Relaxed surfaces of K2CuVSe4 (Fddd)

Miller indices refer to the conventional cell with roughly a = 5.6 Å, b = 13.2 Å, c = 23.4 Å. A slab's termination, or an adsorbate's site, needn't be the most stable one. Unless it was free, the lattice is the bulk crystal's, which may come from another functional.

A (001) slab (2 Cu, 4 K, 8 Se and 2 V atoms), relaxed in r2SCAN+rVV10:
16
Lattice="5.587 0 0 2.7935 6.5829 0 0 0 24.5904" pbc="T T F"
K 2.095 1.646 7.925
Se 4.814 3.613 8.04
Se 7.757 6.262 8.04
V 3.492 4.937 9.36
Cu 6.285 4.937 9.397
Se 2.194 3.605 10.715
Se 4.79 6.269 10.715
K 4.889 1.646 11.015
K 3.492 4.937 13.575
Se 3.591 0.313 13.876
Se 6.186 2.978 13.876
Cu 2.095 1.646 15.193
V 4.889 1.646 15.23
Se 0.624 0.321 16.551
Se 3.567 2.97 16.551
K 6.285 4.937 16.665

A (011) slab (4 Cu, 8 K, 16 Se and 4 V atoms), relaxed in r2SCAN+rVV10:
32
Lattice="5.587 0 0 0 13.3511 0 0 0 25.4252" pbc="T T F"
Se 3.511 2.542 8.005
K 5.07 5.642 8.011
Se 4.869 9.217 8.005
K 3.31 12.318 8.011
Se 0.519 0.138 9.259
Se 2.275 6.814 9.259
Cu 2.021 1.947 9.788
V 4.81 1.957 9.795
Cu 0.772 8.623 9.788
V 3.571 8.633 9.795
Se 0.544 3.727 10.433
Se 2.249 10.402 10.433
Se 3.5 1.376 11.592
Se 4.881 8.051 11.592
K 3.4 4.954 11.933
K 4.98 11.629 11.933
K 0.607 2.09 13.493
K 2.187 8.765 13.493
Se 0.706 5.668 13.834
Se 2.087 12.343 13.834
Se 3.338 3.317 14.992
Se 5.043 9.992 14.992
V 2.016 5.086 15.63
Cu 4.815 5.096 15.637
V 0.777 11.762 15.63
Cu 3.566 11.772 15.637
Se 5.068 0.23 16.167
Se 3.312 6.905 16.167
K 2.277 1.401 17.414
Se 0.718 4.502 17.421
K 0.517 8.077 17.414
Se 2.076 11.177 17.421

A (012) slab (6 Cu, 12 K, 24 Se and 6 V atoms), relaxed in r2SCAN+rVV10:
48
Lattice="5.587 0 0 2.7935 17.5572 0 0 0 30.2077" pbc="T T F"
Se 6.303 14.463 7.902
K 6.102 11.23 8.855
Se 3.364 16.431 9.629
V 7.621 14.557 9.731
Se 3.316 12.654 9.841
Cu 4.827 14.529 9.771
Se 2.094 8.39 9.921
K 3.38 0.3 10.603
K 2.277 5.116 10.983
Se 6.328 14.656 11.658
Cu 3.581 8.411 11.8
V 6.377 8.418 11.802
Se 5.062 10.292 11.839
Se 0.77 2.129 11.911
Se 5.078 6.523 11.876
K 2.186 11.898 12.894
K 3.438 15.999 13.087
Se 2.097 8.454 13.691
V 2.057 2.138 13.832
Cu 4.854 2.127 13.802
Se 3.364 0.246 13.947
Se 3.373 4.015 13.872
Se 4.853 13.189 14.518
K 6.218 5.651 14.968
K 4.956 9.717 15.239
Se 0.734 2.18 15.69
Se 2.214 11.353 16.335
Se 7.81 15.123 16.261
V 3.53 13.231 16.376
Cu 6.32 13.241 16.406
Se 3.49 6.915 16.517
K 4.943 16.927 17.121
K 3.401 3.471 17.313
Se 6.096 8.846 18.331
Se 4.817 13.239 18.297
Se 6.112 5.077 18.369
Cu 2.006 6.958 18.408
V 4.797 6.951 18.406
Se 4.846 0.713 18.549
K 3.31 10.253 19.225
K 7.794 15.069 19.605
Se 3.493 6.979 20.287
Cu 0.76 0.84 20.437
Se 2.271 2.715 20.367
V 3.553 0.812 20.477
Se 5.017 16.495 20.578
K 5.072 4.139 21.352
Se 4.871 0.905 22.306

A (013) slab (8 Cu, 16 K, 32 Se and 8 V atoms), relaxed in r2SCAN+rVV10:
64
Lattice="5.587 0 0 0 22.9114 0 0 0 29.2172" pbc="T T F"
Se 2.034 5.508 7.865
Se 3.553 16.964 7.865
Se 4.975 7.742 9.208
Se 0.612 19.198 9.208
K 2.219 2.543 9.429
K 3.368 13.999 9.429
V 0.717 5.922 9.647
V 4.87 17.378 9.647
Cu 3.51 5.902 9.695
Cu 2.077 17.358 9.695
K 2.166 9.324 9.967
K 3.421 20.78 9.967
Se 5.019 4.068 10.105
Se 0.568 15.523 10.105
Se 4.834 11.265 10.948
Se 0.753 22.72 10.948
Se 2.011 6.36 11.526
Se 3.576 17.815 11.526
Se 3.354 2.04 12.499
Se 2.233 13.496 12.499
K 4.919 7.924 12.693
K 0.668 19.379 12.693
V 2.044 0.192 12.828
Cu 4.841 0.185 12.807
Cu 0.746 11.64 12.807
V 3.543 11.648 12.828
K 0.624 3.849 13.242
K 4.963 15.305 13.242
Se 2.229 9.816 13.293
Se 3.358 21.272 13.293
Se 0.726 0.597 14.647
Se 3.519 5.399 14.571
Se 4.861 12.053 14.647
Se 2.068 16.855 14.571
Se 0.564 7.635 15.924
Se 5.023 19.091 15.924
K 3.417 2.147 15.976
K 2.17 13.603 15.976
Cu 2.048 5.811 16.41
V 4.838 5.804 16.389
V 0.749 17.26 16.389
Cu 3.539 17.267 16.41
K 3.462 9.528 16.524
K 2.125 20.983 16.524
Se 0.561 3.955 16.718
Se 5.026 15.411 16.718
Se 0.783 11.092 17.691
Se 4.804 22.548 17.691
Se 3.546 6.187 18.269
Se 2.041 17.643 18.269
Se 2.225 1.928 19.113
Se 3.362 13.384 19.113
K 0.628 8.127 19.251
K 4.959 19.583 19.251
Cu 0.717 0.094 19.522
Cu 4.87 11.55 19.522
V 3.51 0.074 19.57
V 2.077 11.529 19.57
K 5.013 3.453 19.789
K 0.574 14.909 19.789
Se 3.406 9.71 20.009
Se 2.181 21.165 20.009
Se 4.828 0.488 21.352
Se 0.759 11.944 21.352
